Relaxed point defects in Co13Ga3 (Amm2)

Each is one defect in a periodic cell, named by the atoms that it adds and removes. Nearby atoms may have rearranged, and its site needn't be the most stable one. Unless it was free, the lattice is the bulk crystal's, which may come from another functional.

Hg in place of one Co atom (Co51Ga12Hg, net moment 84.5 μB), relaxed in r2SCAN:
64
Lattice="7.2106 -6.9693 0 -7.2106 -6.9693 0 0 6.9693 -7.2262" pbc="T T T"
Co 1.769 0 -5.559
Co 5.441 0 -5.559
Co 1.686 -6.969 -5.487
Co -0.013 -5.238 -5.503
Co 3.605 -5.117 -5.473
Ga -1.756 -3.494 -5.462
Ga 1.756 -3.476 -5.462
Co -3.605 -1.852 -5.473
Co 3.605 -1.778 -5.548
Co 0.013 -1.732 -5.503
Co -1.686 0 -5.487
Co 0.013 1.732 -5.503
Co 3.605 1.778 -5.548
Ga -1.756 3.494 -5.462
Ga 1.756 3.476 -5.462
Co -0.013 5.238 -5.503
Co 0.002 -6.969 -3.769
Ga -3.605 0 -3.841
Co -0.002 0 -3.769
Ga 3.605 0 -3.835
Co -1.771 -5.23 -3.709
Co 1.768 -5.227 -3.695
Co -5.442 -1.743 -3.695
Co -1.768 -1.743 -3.695
Co 1.771 -1.74 -3.709
Co 5.44 -1.74 -3.709
Co -1.768 1.743 -3.695
Co 1.771 1.74 -3.709
Co -3.605 -3.481 -3.644
Co 0 -3.485 -3.639
Co 3.605 -3.488 -3.644
Co 0 3.485 -3.639
Co -3.605 -5.217 -2
Co 3.605 -1.752 -2
Co 0.014 -8.741 -1.905
Ga -1.692 -6.969 -1.915
Co 3.605 -5.255 -1.935
Co 0.014 -5.198 -1.905
Co -5.448 -3.487 -1.948
Co -1.763 -3.487 -1.948
Co 1.763 -3.482 -1.948
Co 5.448 -3.482 -1.948
Co -0.014 -1.772 -1.905
Co -3.605 -1.715 -1.935
Ga 1.692 0 -1.915
Co -0.014 1.772 -1.905
Ga 1.77 -6.969 -1.849
Ga -1.77 0 -1.849
Co 0 -10.454 -0.158
Ga -3.605 -3.493 -0.223
Co 0 -3.485 -0.158
Ga 3.605 -3.476 -0.223
Co 1.708 -12.141 -0.085
Co -1.708 -8.767 -0.085
Co 1.778 -8.723 -0.092
Co -1.708 -5.172 -0.085
Co 1.778 -5.215 -0.092
Co 5.433 -5.215 -0.092
Co -1.778 -1.754 -0.092
Co 1.708 -1.798 -0.085
Hg -3.605 -6.969 -0.03
Co 0.004 -6.969 -0.02
Co 3.605 -6.969 -0.031
Co -0.004 0 -0.02

Hg in place of one Ga atom (Co52Ga11Hg, net moment 87.2 μB), relaxed in r2SCAN:
64
Lattice="7.2106 -6.9693 0 -7.2106 -6.9693 0 0 6.9693 -7.2262" pbc="T T T"
Co -3.605 -1.814 -5.592
Co 3.605 -1.775 -5.553
Co -5.48 0 -5.593
Co -1.73 0 -5.593
Co 1.764 0 -5.559
Co 5.446 0 -5.559
Co -3.605 1.814 -5.592
Co 3.605 1.775 -5.553
Co -0.004 -5.246 -5.516
Ga -1.758 -3.494 -5.471
Ga 1.758 -3.476 -5.471
Co 0.004 -1.723 -5.516
Co 0.004 1.723 -5.516
Ga -1.758 3.494 -5.471
Ga 1.758 3.476 -5.471
Co -0.004 5.246 -5.516
Co 0.012 -6.969 -3.765
Hg -3.605 0 -3.794
Co -0.012 0 -3.765
Ga 3.605 0 -3.84
Co -1.771 -5.238 -3.702
Co 1.731 -5.186 -3.703
Co -5.48 -1.784 -3.703
Co -1.731 -1.784 -3.703
Co 1.771 -1.731 -3.702
Co 5.44 -1.731 -3.702
Co 1.771 1.731 -3.702
Co -1.731 1.784 -3.703
Co -3.605 -3.492 -3.644
Co 0 -3.485 -3.636
Co 3.605 -3.478 -3.644
Co 0 3.485 -3.636
Co 0.004 -8.733 -1.894
Ga -1.761 -6.969 -1.855
Co -3.605 -5.264 -1.937
Co 0.004 -5.206 -1.894
Co 3.605 -5.186 -1.872
Co -5.452 -3.499 -1.937
Co -1.759 -3.499 -1.937
Co 1.759 -3.47 -1.937
Co 5.452 -3.47 -1.937
Co -3.605 -1.784 -1.872
Co -0.004 -1.764 -1.894
Co 3.605 -1.706 -1.937
Ga 1.761 0 -1.855
Co -0.004 1.764 -1.894
Ga 1.755 -6.969 -1.829
Ga -1.755 0 -1.829
Co 0 -10.454 -0.151
Ga -3.605 -3.509 -0.208
Co 0 -3.485 -0.151
Ga 3.605 -3.461 -0.208
Co -1.763 -8.718 -0.098
Co 1.773 -8.727 -0.086
Co -5.448 -5.221 -0.098
Co -1.763 -5.221 -0.098
Co 1.773 -5.212 -0.086
Co 5.437 -5.212 -0.086
Co -1.773 -1.757 -0.086
Co 1.763 -1.749 -0.098
Co -3.605 -6.969 -0.029
Co 0.01 -6.969 -0.031
Co 3.605 -6.969 -0.038
Co -0.01 0 -0.031

Au in place of one Co atom (AuCo51Ga12, net moment 85.2 μB), relaxed in r2SCAN:
64
Lattice="7.2106 -6.9693 0 -7.2106 -6.9693 0 0 6.9693 -7.2262" pbc="T T T"
Co 1.768 0 -5.557
Co 5.443 0 -5.557
Co 1.711 -6.969 -5.51
Co -0.011 -5.241 -5.506
Co 3.605 -5.148 -5.496
Ga -1.759 -3.492 -5.46
Ga 1.759 -3.477 -5.46
Co -3.605 -1.822 -5.496
Co 3.605 -1.771 -5.544
Co 0.011 -1.728 -5.506
Co -1.711 0 -5.51
Co 0.011 1.728 -5.506
Co 3.605 1.771 -5.544
Ga -1.759 3.492 -5.46
Ga 1.759 3.477 -5.46
Co -0.011 5.241 -5.506
Co 0 -6.969 -3.768
Ga -3.605 0 -3.836
Co 0 0 -3.768
Ga 3.605 0 -3.829
Co -1.773 -5.233 -3.704
Co 1.768 -5.232 -3.698
Co -3.605 -3.472 -3.653
Co 3.605 -3.497 -3.653
Co -5.443 -1.737 -3.698
Co -1.768 -1.737 -3.698
Co 1.773 -1.737 -3.704
Co 5.438 -1.737 -3.704
Co -1.768 1.737 -3.698
Co 1.773 1.737 -3.704
Co 0 -3.485 -3.639
Co 0 3.485 -3.639
Co -3.605 -5.193 -1.984
Co 3.605 -1.777 -1.984
Co 0.006 -8.737 -1.902
Ga -1.716 -6.969 -1.892
Co 3.605 -5.259 -1.937
Co 0.006 -5.202 -1.902
Co -5.449 -3.48 -1.949
Co -1.761 -3.48 -1.949
Co 1.761 -3.489 -1.949
Co 5.449 -3.489 -1.949
Co -0.006 -1.768 -1.902
Co -3.605 -1.71 -1.937
Ga 1.716 0 -1.892
Co -0.006 1.768 -1.902
Ga 1.766 -6.969 -1.849
Ga -1.766 0 -1.849
Co 0 -10.454 -0.155
Ga -3.605 -3.477 -0.215
Co 0 -3.485 -0.155
Ga 3.605 -3.493 -0.215
Co 1.727 -12.144 -0.084
Co -1.727 -8.764 -0.084
Co 1.775 -8.72 -0.091
Au -3.605 -6.969 -0.067
Co -1.727 -5.174 -0.084
Co 1.775 -5.219 -0.091
Co 5.435 -5.219 -0.091
Co -1.775 -1.751 -0.091
Co 1.727 -1.795 -0.084
Co 0.002 -6.969 -0.021
Co 3.605 -6.969 -0.031
Co -0.002 0 -0.021

Au in place of one Ga atom (AuCo52Ga11, net moment 87.8 μB), relaxed in r2SCAN:
64
Lattice="7.2106 -6.9693 0 -7.2106 -6.9693 0 0 6.9693 -7.2262" pbc="T T T"
Co -3.605 -1.786 -5.566
Co 3.605 -1.771 -5.555
Co -5.46 0 -5.572
Co -1.75 0 -5.572
Co 1.765 0 -5.561
Co 5.446 0 -5.561
Co -3.605 1.786 -5.566
Co 3.605 1.771 -5.555
Co -0.002 -5.25 -5.515
Ga -1.759 -3.493 -5.472
Ga 1.759 -3.476 -5.472
Co 0.002 -1.719 -5.515
Co 0.002 1.719 -5.515
Ga -1.759 3.493 -5.472
Ga 1.759 3.476 -5.472
Co -0.002 5.25 -5.515
Co 0.015 -6.969 -3.763
Au -3.605 0 -3.76
Co -0.015 0 -3.763
Ga 3.605 0 -3.84
Co -1.771 -5.239 -3.704
Co 1.746 -5.19 -3.708
Co -5.465 -1.779 -3.708
Co -1.746 -1.779 -3.708
Co 1.771 -1.73 -3.704
Co 5.44 -1.73 -3.704
Co 1.771 1.73 -3.704
Co -1.746 1.779 -3.708
Co -3.605 -3.502 -3.647
Co 0 -3.485 -3.639
Co 3.605 -3.467 -3.647
Co 0 3.485 -3.639
Co 0.008 -8.73 -1.898
Ga -1.758 -6.969 -1.853
Ga 1.778 -6.969 -1.856
Co -3.605 -5.269 -1.936
Co 0.008 -5.209 -1.898
Co 3.605 -5.171 -1.886
Co -5.452 -3.503 -1.938
Co -1.759 -3.503 -1.938
Co 1.759 -3.466 -1.938
Co 5.452 -3.466 -1.938
Co -3.605 -1.798 -1.886
Co -0.008 -1.761 -1.898
Co 3.605 -1.701 -1.936
Ga -1.778 0 -1.856
Ga 1.758 0 -1.853
Co -0.008 1.761 -1.898
Co 0 -10.454 -0.152
Ga -3.605 -3.516 -0.201
Co 0 -3.485 -0.152
Ga 3.605 -3.453 -0.201
Co -1.765 -8.713 -0.092
Co 1.777 -8.723 -0.092
Co -5.445 -5.225 -0.092
Co -1.765 -5.225 -0.092
Co 1.777 -5.215 -0.092
Co 5.434 -5.215 -0.092
Co -1.777 -1.754 -0.092
Co 1.765 -1.744 -0.092
Co -3.605 -6.969 -0.023
Co 0.012 -6.969 -0.034
Co 3.605 -6.969 -0.046
Co -0.012 0 -0.034
